Relaxed structures from a DFT study of interstitial H near the interface of monoclinic HfO2(001) on amorphous SiO2

They can include metastable forms and reference structures, such as a clean host or a free molecule. Learned potentials proposed many of the starting structures, and made any amorphous part.

A periodic cell (HHf50O178Si39, net moment 1 μB), relaxed in r2SCAN:
268
Lattice="11.4649 0 0 0.1224 11.5557 0 0 0 26.6217" pbc="T T T"
O 10.538 1.821 0.117
O 0.529 4.147 0.094
O 2.875 8.669 0.086
O 7.923 8.814 0.089
O 3.487 11.341 0.116
O 1.217 6.776 0.233
O 6.107 4.346 0.324
H 5.591 6.08 0.262
O 2.772 2.301 0.472
O 9.605 5.308 0.526
O 0.574 9.331 0.506
O 7.453 0.236 0.623
O 5.414 6.922 0.747
Hf 5.691 11.423 0.688
Hf 9.994 9.025 0.968
Hf 3.27 6.77 1.07
Hf 0.817 2.25 1.313
Hf 7.767 4.481 1.259
Hf 9.16 0.776 1.387
Hf 4.718 3.194 1.403
Hf 0.065 5.571 1.595
Hf 2.413 10.123 1.557
Hf 6.842 8.012 1.706
O 1.177 0.288 1.766
O 8.236 2.657 1.766
O 3.607 4.89 1.768
O 5.835 9.701 1.865
O 10.615 7.37 2.01
O 5.452 1.442 2.364
O 10.122 10.655 2.395
O 7.729 6.156 2.461
O 0.885 3.873 2.587
O 3.307 8.355 2.559
O 10.638 1.742 2.708
O 8.57 8.657 2.71
O 6.278 4.002 2.826
O 1.733 6.317 2.751
O 3.867 10.959 2.795
O 3.506 2.84 3.215
O 10.289 5.119 3.235
O 8.122 0.537 3.273
O 1.259 9.742 3.274
O 5.866 7.567 3.466
Hf 0.234 0.068 3.629
Hf 7.151 2.272 3.68
Hf 2.602 4.615 3.713
Hf 9.491 6.968 3.723
Hf 4.84 9.355 3.763
Hf 3.975 1.051 4.046
Hf 10.877 3.311 4.144
Hf 1.765 7.963 4.134
Hf 8.684 10.311 4.096
Hf 6.311 5.671 4.18
O 1.981 0.724 4.47
O 8.846 3.034 4.495
O 4.318 5.379 4.48
O 6.66 10.017 4.451
O 11.232 7.55 4.56
O 5.874 1.312 5.039
O 10.56 10.568 5.043
O 1.334 3.616 5.119
O 8.215 5.931 5.117
O 3.647 8.251 5.154
O 11.169 1.48 5.335
O 6.6 3.791 5.391
O 2.053 6.073 5.394
O 8.956 8.386 5.368
O 4.392 10.719 5.365
O 3.61 2.059 5.911
O 10.505 4.375 5.947
O 1.367 8.971 5.929
O 8.287 11.302 5.92
O 5.95 6.603 6.043
Hf 1.61 1.729 6.297
Hf 8.491 4.047 6.339
Hf 10.853 8.622 6.344
Hf 6.292 10.957 6.302
Hf 3.922 6.353 6.375
Hf 9.919 0.41 6.702
Hf 5.332 2.751 6.723
Hf 0.771 5.052 6.783
Hf 7.702 7.341 6.789
Hf 3.115 9.653 6.753
O 8.979 2.231 7.126
O 4.376 4.537 7.145
O 6.725 9.12 7.103
O 2.163 11.444 7.071
O 11.316 6.852 7.227
O 10.892 10.271 7.646
O 6.218 1.043 7.66
O 1.661 3.35 7.723
O 8.581 5.648 7.765
O 4.01 7.952 7.765
O 0.108 1.284 7.95
O 4.791 10.513 7.943
O 7.027 3.619 7.997
O 2.446 5.918 8.034
O 9.355 8.191 8.029
O 8.831 0.073 8.512
O 4.286 2.429 8.548
O 2.011 9.292 8.512
O 11.155 4.701 8.62
O 6.67 7.027 8.681
Hf 7.922 1.866 8.903
Hf 5.673 8.803 8.948
Hf 1.097 11.109 8.886
Hf 3.325 4.207 8.976
Hf 10.236 6.511 9.066
Hf 4.71 0.594 9.291
Hf 0.17 2.889 9.375
Hf 7.108 5.199 9.435
Hf 9.385 9.827 9.357
Hf 2.499 7.55 9.456
O 2.715 0.24 9.684
O 7.398 9.528 9.729
O 9.645 2.431 9.87
O 5.101 4.886 9.863
O 0.533 7.099 9.918
O 11.264 10.119 10.207
O 6.598 0.834 10.253
O 2.032 3.168 10.31
O 8.97 5.376 10.401
O 4.435 7.727 10.393
O 0.466 0.986 10.547
O 7.34 3.288 10.538
O 5.144 10.226 10.52
O 2.833 5.597 10.635
O 9.693 7.915 10.726
O 4.325 1.61 11.081
O 2.116 8.843 11.109
O 8.972 10.956 11.134
O 11.26 3.865 11.261
Hf 2.319 1.203 11.538
O 6.72 6.112 11.522
Hf 9.221 3.622 11.593
Hf 4.715 5.915 11.631
Hf 7.065 10.456 11.607
Hf 0.118 8.252 11.708
Hf 6.139 2.19 11.797
Hf 10.755 11.532 11.833
Hf 3.858 9.466 11.906
Hf 1.562 4.586 12.036
Hf 8.418 7.024 12.376
O 7.537 8.756 12.375
O 3.037 11.143 12.373
O 5.013 3.847 12.491
O 1.467 6.878 12.569
O 11.005 9.833 12.714
O 9.646 1.654 12.799
O 7.217 0.664 12.882
O 2.544 2.884 12.854
O 4.012 7.716 13.011
O 0.703 0.66 13.143
O 7.614 3.071 13.053
O 9.361 4.933 13.094
O 5.469 10.498 13.093
O 10.488 7.071 13.171
O 3.292 5.394 13.272
Si 4.003 3.091 13.548
O 4.78 1.585 13.621
Si 2.718 6.886 13.592
Si 8.256 1.703 13.651
O 0.486 4.78 13.662
Si 10.596 5.585 13.939
Si 5.037 0.034 14.25
O 1.602 9.825 14.264
O 8.069 6.925 14.356
Si 0.841 11.295 14.463
O 10.793 11.044 15.049
O 3.891 3.526 15.055
O 2.291 7.402 15.071
O 3.94 11.004 15.097
O 8.209 1.675 15.275
O 6.146 0.239 15.396
O 10.41 5.401 15.54
Si 1.593 8.795 15.533
O 8.941 9.137 15.514
O 1.538 0.419 15.708
Si 8.217 7.684 15.753
O 11.502 8.643 15.924
Si 10.335 9.787 15.979
Si 6.895 1.385 16.236
Si 2.903 11.113 16.314
O 6.001 2.74 16.426
O 6.759 7.877 16.403
Si 4.609 3.587 16.486
O 2.415 9.597 16.694
O 4.791 5.162 16.783
O 9.031 6.934 16.971
Si 10.251 5.883 17.071
O 3.53 2.972 17.508
O 10.212 10.329 17.481
O 3.42 0.317 17.577
O 0.148 6.601 17.574
O 4.562 7.722 17.639
O 7.212 0.791 17.705
Si 6.07 8.335 17.774
Si 4.195 6.16 17.919
O 6.3 9.923 17.866
O 2.614 5.992 18.09
O 10.007 4.712 18.21
Si 3.075 1.695 18.369
O 1.497 1.712 18.68
Si 7.028 11.093 18.716
Si 1.208 6.38 18.764
Si 10.059 10.584 19.054
O 6.637 7.717 19.179
O 4.949 5.691 19.27
O 10.736 0.374 19.433
O 8.463 10.682 19.37
O 1.365 7.724 19.63
O 3.97 1.749 19.696
Si 10.708 4.395 19.671
O 0.658 5.187 19.709
Si 0.376 1.477 19.832
O 10.758 9.377 19.886
O 5.951 11.408 19.878
O 11.005 2.843 19.964
Si 6.127 6.458 20.057
O 7.371 5.476 20.309
O 1.818 10.148 20.438
Si 0.738 8.929 20.478
Si 4.816 0.808 20.69
O 9.792 4.879 20.918
O 1.177 1.023 21.19
O 5.824 1.746 21.523
Si 8.324 5.039 21.538
O 5.467 6.849 21.497
O 3.675 0.01 21.557
Si 2.191 11.259 21.576
O 5.198 4.225 22.004
O 0.547 8.495 22.034
O 7.737 3.628 22.141
Si 6.237 3.034 22.38
Si 5.028 5.732 22.586
O 8.303 6.225 22.67
O 1.707 10.624 23.009
O 3.556 5.9 23.171
Si 0.736 9.35 23.392
O 6.08 2.51 23.913
O 6.019 5.845 23.864
O 10.762 9.819 23.939
Si 7.403 6.64 23.966
O 7.104 8.2 24.225
O 10.14 0.722 24.344
O 1.707 4.772 24.408
O 11.351 2.956 24.454
O 8.273 10.436 24.493
O 3.584 1.413 24.607
Si 3.231 5.212 24.614
O 1.33 8.418 24.578
O 10.675 5.452 24.757
Si 9.804 10.787 24.792
Si 4.827 2.449 24.914
O 4.133 3.896 24.918
Si 0.347 4.361 25.1
Si 11.155 1.578 25.234
O 8.136 6.071 25.298
Si 7.264 9.434 25.282
O 1.159 0.913 25.592
O 5.931 10.209 25.711
O 3.505 6.19 25.818
Si 9.679 6.213 25.767
Si 2.753 1.071 25.963
O 10.177 7.709 26.002
Si 1.373 8.263 26.177
O 5.277 1.9 26.393
O 9.963 10.76 26.412

A periodic cell (HHf50O178Si39, charge -1), relaxed in r2SCAN:
268
Lattice="11.4649 0 0 0.1224 11.5557 0 0 0 26.6217" pbc="T T T"
O 10.498 1.886 0.106
O 0.549 4.084 0.063
O 2.912 8.598 0.138
O 3.423 11.291 0.065
O 1.179 6.718 0.186
O 8.127 8.949 0.191
O 6.154 4.119 0.262
O 2.761 2.261 0.499
O 9.674 5.298 0.539
O 0.634 9.324 0.507
O 7.456 0.281 0.689
Hf 5.684 11.41 0.652
Hf 10.033 9.05 0.998
Hf 3.456 6.717 1.097
Hf 0.783 2.242 1.224
Hf 7.747 4.507 1.214
Hf 9.144 0.806 1.409
Hf 4.727 3.193 1.373
O 5.354 6.659 1.371
Hf 6.804 7.982 1.534
Hf 0.127 5.59 1.586
Hf 2.427 10.1 1.551
O 3.442 4.754 1.701
O 1.191 0.318 1.78
O 8.323 2.723 1.808
O 5.801 9.68 1.816
O 10.659 7.369 2.016
O 5.488 1.481 2.383
O 7.809 6.184 2.43
O 10.145 10.706 2.429
O 0.897 3.78 2.558
O 3.294 8.38 2.611
O 10.821 1.758 2.746
O 8.6 8.691 2.718
O 6.293 4.058 2.788
O 1.74 6.303 2.778
O 3.883 10.991 2.762
O 8.185 0.606 3.316
O 3.566 2.852 3.277
O 10.355 5.144 3.253
O 1.252 9.748 3.28
O 6.07 7.711 3.597
Hf 0.219 0.011 3.654
Hf 7.134 2.322 3.667
Hf 2.615 4.594 3.688
Hf 9.47 7 3.687
Hf 4.876 9.348 3.73
Hf 3.993 1.044 4.032
Hf 6.306 5.768 4.084
Hf 1.777 7.949 4.134
Hf 8.672 10.317 4.077
Hf 10.853 3.368 4.152
O 1.946 0.797 4.411
O 4.308 5.469 4.399
O 6.653 10.163 4.407
O 8.853 3.071 4.495
O 11.227 7.578 4.561
O 5.876 1.33 5.047
O 1.309 3.634 5.109
O 8.212 5.941 5.098
O 10.559 10.556 5.058
O 3.661 8.254 5.164
O 11.149 1.476 5.339
O 4.374 10.725 5.344
O 6.587 3.791 5.358
O 2.051 6.08 5.404
O 8.941 8.403 5.367
O 3.601 2.028 5.929
O 1.371 8.976 5.931
O 10.495 4.389 5.97
O 5.953 6.562 6.049
O 8.293 11.282 5.953
Hf 1.597 1.742 6.277
Hf 8.462 4.076 6.315
Hf 3.93 6.37 6.347
Hf 10.846 8.633 6.324
Hf 6.289 10.986 6.279
Hf 9.91 0.426 6.701
Hf 5.326 2.762 6.696
Hf 3.119 9.661 6.731
Hf 0.772 5.072 6.775
Hf 7.69 7.349 6.754
O 2.132 11.446 7.037
O 8.958 2.247 7.114
O 4.335 4.529 7.1
O 6.687 9.119 7.06
O 11.312 6.865 7.228
O 6.219 1.061 7.658
O 1.654 3.363 7.714
O 10.885 10.284 7.651
O 8.576 5.666 7.762
O 4.008 7.959 7.762
O 4.783 10.535 7.928
O 0.104 1.302 7.951
O 7.01 3.647 7.979
O 2.443 5.932 8.033
O 9.346 8.207 8.02
O 8.843 0.102 8.531
O 4.296 2.45 8.55
O 2.019 9.31 8.511
O 11.158 4.72 8.629
O 6.671 7.048 8.677
Hf 7.914 1.887 8.884
Hf 5.668 8.816 8.92
Hf 1.091 11.119 8.867
Hf 3.319 4.216 8.953
Hf 10.231 6.528 9.049
Hf 4.71 0.609 9.272
Hf 9.389 9.841 9.339
Hf 0.165 2.903 9.362
Hf 7.105 5.218 9.414
Hf 2.497 7.561 9.436
O 2.711 0.264 9.662
O 7.395 9.555 9.699
O 5.095 4.912 9.838
O 9.639 2.456 9.862
O 0.529 7.12 9.908
O 6.598 0.843 10.246
O 11.267 10.127 10.206
O 2.029 3.178 10.301
O 8.963 5.397 10.407
O 4.431 7.739 10.386
O 0.461 0.997 10.544
O 7.33 3.303 10.524
O 5.138 10.235 10.501
O 2.827 5.605 10.625
O 9.688 7.929 10.719
O 4.324 1.612 11.076
O 2.113 8.851 11.104
O 8.972 10.955 11.135
O 11.257 3.873 11.26
Hf 2.318 1.21 11.52
O 6.714 6.119 11.517
Hf 9.217 3.637 11.579
Hf 4.711 5.928 11.609
Hf 7.062 10.462 11.582
Hf 0.119 8.264 11.694
Hf 6.137 2.198 11.78
Hf 10.753 11.537 11.824
Hf 3.856 9.47 11.887
Hf 1.562 4.59 12.018
Hf 8.419 7.029 12.352
O 7.526 8.756 12.35
O 3.03 11.147 12.356
O 5.009 3.849 12.476
O 1.465 6.888 12.558
O 11.004 9.841 12.714
O 9.642 1.655 12.795
O 2.54 2.887 12.844
O 7.209 0.67 12.872
O 7.61 3.077 13.042
O 4.009 7.727 13.004
O 0.695 0.66 13.145
O 9.366 4.931 13.098
O 5.467 10.501 13.073
O 10.488 7.075 13.156
O 3.294 5.4 13.256
Si 4.001 3.095 13.533
O 4.773 1.587 13.616
Si 8.249 1.707 13.638
Si 2.717 6.89 13.576
O 0.495 4.789 13.655
Si 10.605 5.592 13.928
Si 5.032 0.033 14.231
O 8.074 6.928 14.342
O 1.597 9.816 14.258
Si 0.834 11.286 14.456
O 3.895 3.535 15.041
O 2.292 7.391 15.062
O 3.938 10.987 15.073
O 10.795 11.034 15.064
O 8.196 1.675 15.264
O 6.136 0.23 15.384
O 10.437 5.418 15.535
Si 1.591 8.782 15.521
O 8.935 9.133 15.519
O 1.542 0.407 15.7
Si 8.219 7.673 15.744
O 11.499 8.624 15.912
Si 10.336 9.77 15.983
Si 6.886 1.374 16.226
Si 2.907 11.096 16.295
O 5.988 2.725 16.429
O 6.761 7.846 16.402
Si 4.596 3.575 16.48
O 2.415 9.582 16.682
O 4.775 5.146 16.798
O 9.039 6.929 16.965
Si 10.266 5.886 17.069
O 3.507 2.949 17.486
O 10.22 10.289 17.494
O 3.437 0.294 17.555
O 0.152 6.607 17.599
O 7.208 0.77 17.692
O 4.571 7.704 17.656
Si 6.085 8.305 17.78
Si 4.2 6.145 17.942
O 6.314 9.894 17.86
O 2.618 5.996 18.126
O 10.016 4.702 18.194
Si 3.075 1.665 18.35
O 1.497 1.657 18.661
Si 7.026 11.074 18.708
Si 1.205 6.372 18.795
Si 10.056 10.551 19.065
O 6.658 7.684 19.18
O 4.968 5.668 19.281
O 10.738 0.339 19.438
O 8.459 10.669 19.367
O 3.968 1.729 19.676
Si 10.709 4.365 19.656
O 0.658 5.157 19.709
O 1.346 7.697 19.691
Si 0.38 1.443 19.821
O 11.009 2.81 19.92
O 10.742 9.347 19.909
O 5.939 11.386 19.859
Si 6.147 6.432 20.073
O 7.388 5.448 20.33
Si 0.717 8.913 20.528
O 1.799 10.131 20.462
Si 4.81 0.789 20.678
O 9.796 4.818 20.909
O 1.179 1.014 21.185
O 5.818 1.729 21.497
O 5.487 6.833 21.506
O 3.791 11.55 21.544
Si 8.337 4.98 21.556
Si 2.184 11.248 21.591
O 5.215 4.212 22.005
O 7.74 3.564 22.135
O 0.521 8.513 22.086
Si 6.23 3.002 22.381
Si 5.061 5.717 22.608
O 8.355 6.133 22.706
O 1.708 10.636 23.03
O 3.587 5.886 23.183
Si 0.735 9.366 23.451
O 6.04 2.459 23.9
O 6.062 5.814 23.87
Si 7.453 6.601 23.992
O 10.786 9.857 24.018
O 7.253 8.176 24.15
O 10.052 0.723 24.36
O 11.308 2.97 24.41
O 1.736 4.761 24.415
O 3.507 1.422 24.579
Si 3.26 5.217 24.639
O 1.377 8.428 24.602
O 8.252 10.341 24.627
O 10.702 5.468 24.755
Si 4.787 2.415 24.904
O 4.136 3.88 24.938
Si 9.752 10.771 24.865
Si 0.358 4.358 25.076
Si 11.075 1.603 25.206
O 8.165 6.042 25.351
Si 7.193 9.27 25.414
O 1.099 1.015 25.653
O 5.971 10.335 25.674
O 3.567 6.221 25.81
Si 9.723 6.222 25.794
Si 2.728 1.06 25.963
O 10.209 7.718 26.015
H 6.197 8.124 26.243
Si 1.414 8.212 26.202
O 5.195 1.814 26.37
O 10.034 10.838 26.475

A periodic cell (HHf50O178Si39, charge -1), relaxed in r2SCAN:
268
Lattice="11.4649 0 0 0.1224 11.5557 0 0 0 26.6217" pbc="T T T"
O 0.535 4.07 0.027
O 10.48 1.828 0.1
H 3.703 4.54 0.087
O 2.939 8.539 0.14
O 7.941 8.863 0.116
O 3.443 11.296 0.09
O 1.253 6.645 0.179
O 6.191 4.221 0.325
O 2.729 2.256 0.532
O 9.62 5.284 0.516
O 0.62 9.24 0.519
O 7.439 0.298 0.592
Hf 3.681 6.527 0.594
O 5.538 7.06 0.552
Hf 5.655 11.481 0.703
Hf 9.996 9.001 0.972
Hf 0.766 2.216 1.229
Hf 7.778 4.497 1.295
Hf 9.107 0.787 1.405
Hf 4.635 3.38 1.362
Hf 0.124 5.567 1.586
Hf 2.409 10.048 1.569
Hf 6.784 8.013 1.664
O 1.164 0.289 1.78
O 8.309 2.675 1.837
O 5.831 9.765 1.888
O 10.618 7.337 1.996
O 3.852 5.182 2.144
O 5.443 1.479 2.346
O 10.105 10.683 2.395
O 0.898 3.772 2.539
O 7.72 6.203 2.46
O 3.233 8.408 2.654
O 8.597 8.666 2.718
O 10.794 1.742 2.752
O 3.83 10.992 2.785
O 6.318 4.039 2.863
O 1.548 6.244 2.918
O 3.473 2.889 3.186
O 10.261 5.091 3.207
O 8.101 0.538 3.274
O 1.187 9.732 3.273
O 5.805 7.562 3.448
Hf 0.322 11.553 3.65
Hf 7.115 2.289 3.679
Hf 9.467 6.963 3.703
Hf 4.787 9.356 3.747
Hf 2.624 4.682 3.757
Hf 3.952 1.102 3.985
Hf 1.761 7.941 4.133
Hf 8.644 10.297 4.094
Hf 10.838 3.356 4.154
Hf 6.262 5.704 4.182
O 1.917 0.802 4.411
O 8.839 3.016 4.527
O 6.638 9.999 4.476
O 11.191 7.564 4.575
O 4.327 5.289 4.676
O 5.831 1.311 5.027
O 1.269 3.646 5.128
O 8.179 5.928 5.111
O 10.52 10.553 5.052
O 3.642 8.238 5.209
O 11.133 1.472 5.353
O 6.59 3.769 5.419
O 8.923 8.386 5.386
O 4.347 10.727 5.357
O 2.059 6.092 5.468
O 3.574 2.1 5.882
O 1.344 8.994 5.926
O 8.256 11.32 5.924
O 10.47 4.413 5.957
O 5.943 6.642 6.068
Hf 1.579 1.747 6.281
Hf 8.46 4.056 6.348
Hf 10.836 8.622 6.34
Hf 6.257 10.962 6.287
Hf 3.919 6.357 6.438
Hf 9.886 0.42 6.705
Hf 5.294 2.757 6.722
Hf 0.751 5.061 6.795
Hf 7.688 7.353 6.794
Hf 3.096 9.655 6.753
O 6.716 9.139 7.133
O 2.135 11.458 7.054
O 8.968 2.245 7.152
O 4.404 4.553 7.24
O 11.309 6.864 7.254
O 6.196 1.06 7.66
O 1.643 3.361 7.731
O 10.867 10.287 7.651
O 8.563 5.662 7.782
O 3.993 7.973 7.819
O 4.772 10.525 7.946
O 0.088 1.297 7.962
O 7.014 3.629 8.023
O 2.436 5.918 8.084
O 9.344 8.199 8.052
O 8.806 0.081 8.526
O 4.243 2.414 8.548
O 1.982 9.297 8.521
O 11.131 4.705 8.636
O 6.647 7.031 8.708
Hf 7.904 1.877 8.911
Hf 1.078 11.118 8.877
Hf 3.317 4.208 9.007
Hf 5.663 8.812 8.957
Hf 10.225 6.521 9.077
Hf 4.699 0.597 9.29
Hf 0.155 2.893 9.379
Hf 7.091 5.204 9.447
Hf 9.377 9.84 9.358
Hf 2.491 7.563 9.473
O 2.702 0.234 9.689
O 7.395 9.525 9.753
O 9.632 2.434 9.889
O 5.093 4.873 9.913
O 0.525 7.099 9.944
O 11.253 10.125 10.215
O 6.585 0.835 10.263
O 2.011 3.165 10.326
O 8.952 5.387 10.427
O 4.425 7.728 10.429
O 5.136 10.227 10.532
O 0.454 0.988 10.556
O 7.329 3.29 10.556
O 2.826 5.594 10.674
O 9.688 7.914 10.75
O 4.313 1.623 11.084
O 2.107 8.848 11.132
O 8.966 10.96 11.15
O 11.248 3.876 11.276
Hf 2.312 1.197 11.534
Hf 9.212 3.626 11.602
O 6.71 6.116 11.558
Hf 7.064 10.447 11.616
Hf 4.708 5.916 11.663
Hf 0.117 8.248 11.726
Hf 6.129 2.189 11.805
Hf 10.751 11.529 11.84
Hf 3.855 9.46 11.92
Hf 1.554 4.581 12.051
Hf 8.426 7.021 12.371
O 7.544 8.754 12.398
O 3.042 11.146 12.384
O 5.006 3.838 12.532
O 1.468 6.885 12.602
O 11.006 9.835 12.732
O 9.643 1.648 12.815
O 7.209 0.661 12.895
O 2.531 2.875 12.856
O 4.008 7.721 13.044
O 7.607 3.067 13.065
O 9.363 4.919 13.118
O 5.473 10.481 13.107
O 0.703 0.659 13.151
O 10.498 7.058 13.181
O 3.289 5.392 13.312
O 4.773 1.565 13.62
Si 3.986 3.064 13.559
Si 2.718 6.885 13.624
Si 8.251 1.7 13.658
O 0.488 4.774 13.686
Si 10.596 5.576 13.959
Si 5.04 0.022 14.255
O 1.607 9.827 14.287
O 8.129 6.92 14.367
Si 0.851 11.301 14.473
O 3.829 3.44 15.08
O 2.299 7.408 15.106
O 3.948 10.985 15.106
O 10.811 11.056 15.079
O 8.206 1.674 15.285
O 6.14 0.243 15.409
O 8.961 9.156 15.541
O 10.422 5.388 15.566
Si 1.605 8.805 15.56
O 1.557 0.433 15.71
Si 8.269 7.685 15.756
O 11.515 8.653 15.96
Si 10.355 9.802 16.012
Si 6.89 1.392 16.243
Si 2.918 11.127 16.323
O 5.999 2.753 16.42
O 6.793 7.849 16.374
Si 4.597 3.588 16.478
O 4.747 5.184 16.678
O 2.423 9.616 16.72
O 9.094 6.961 16.988
Si 10.3 5.889 17.095
O 10.238 10.344 17.516
O 3.451 0.347 17.569
O 3.567 3.008 17.57
O 0.227 6.573 17.566
O 7.204 0.803 17.717
O 4.622 7.723 17.658
Si 6.142 8.316 17.757
O 6.385 9.9 17.847
Si 4.26 6.152 17.889
O 2.692 6.007 18.169
O 10.046 4.747 18.265
Si 3.116 1.707 18.398
O 1.539 1.714 18.716
Si 7.054 11.088 18.719
Si 1.262 6.393 18.789
O 5.125 5.601 19.138
O 6.764 7.669 19.121
Si 10.09 10.608 19.089
O 8.492 10.72 19.394
O 10.771 0.399 19.462
O 1.378 7.758 19.626
O 4.016 1.731 19.721
Si 10.759 4.42 19.722
O 0.708 5.212 19.744
Si 0.419 1.49 19.871
O 10.784 9.407 19.932
O 5.941 11.343 19.86
O 11.059 2.864 19.993
Si 6.254 6.394 19.975
O 7.489 5.422 20.289
Si 0.77 8.946 20.51
O 1.852 10.164 20.471
Si 4.864 0.779 20.704
O 9.872 4.891 20.994
O 1.216 1.031 21.229
O 5.524 6.808 21.365
O 5.938 1.684 21.486
O 3.715 0.012 21.592
Si 8.38 5.017 21.581
Si 2.228 11.264 21.62
O 5.338 4.174 21.875
O 0.601 8.489 22.058
O 7.826 3.585 22.174
Si 6.317 2.979 22.363
Si 5.05 5.675 22.425
O 8.274 6.216 22.687
O 3.495 5.749 22.782
O 1.738 10.62 23.046
Si 0.776 9.332 23.433
O 5.942 5.873 23.765
O 6.07 2.441 23.878
O 10.789 9.797 23.943
Si 7.342 6.625 23.98
O 10.123 0.683 24.325
O 1.643 4.733 24.265
Si 3.175 5.191 24.285
O 7.069 8.185 24.267
O 11.256 2.954 24.404
O 4.107 3.891 24.547
O 8.286 10.395 24.493
O 3.496 1.416 24.583
O 1.364 8.408 24.617
O 10.657 5.461 24.741
Si 4.766 2.454 24.836
Si 9.813 10.745 24.801
Si 0.318 4.349 25.043
Si 11.091 1.588 25.207
O 8.103 6.028 25.285
O 3.484 6.391 25.27
Si 7.253 9.434 25.311
O 1.111 1.017 25.664
O 5.941 10.248 25.73
Si 9.646 6.193 25.763
Si 2.747 1.071 25.986
O 10.129 7.693 26.004
Si 1.443 8.157 26.212
O 5.154 1.937 26.341
O 9.996 10.741 26.416
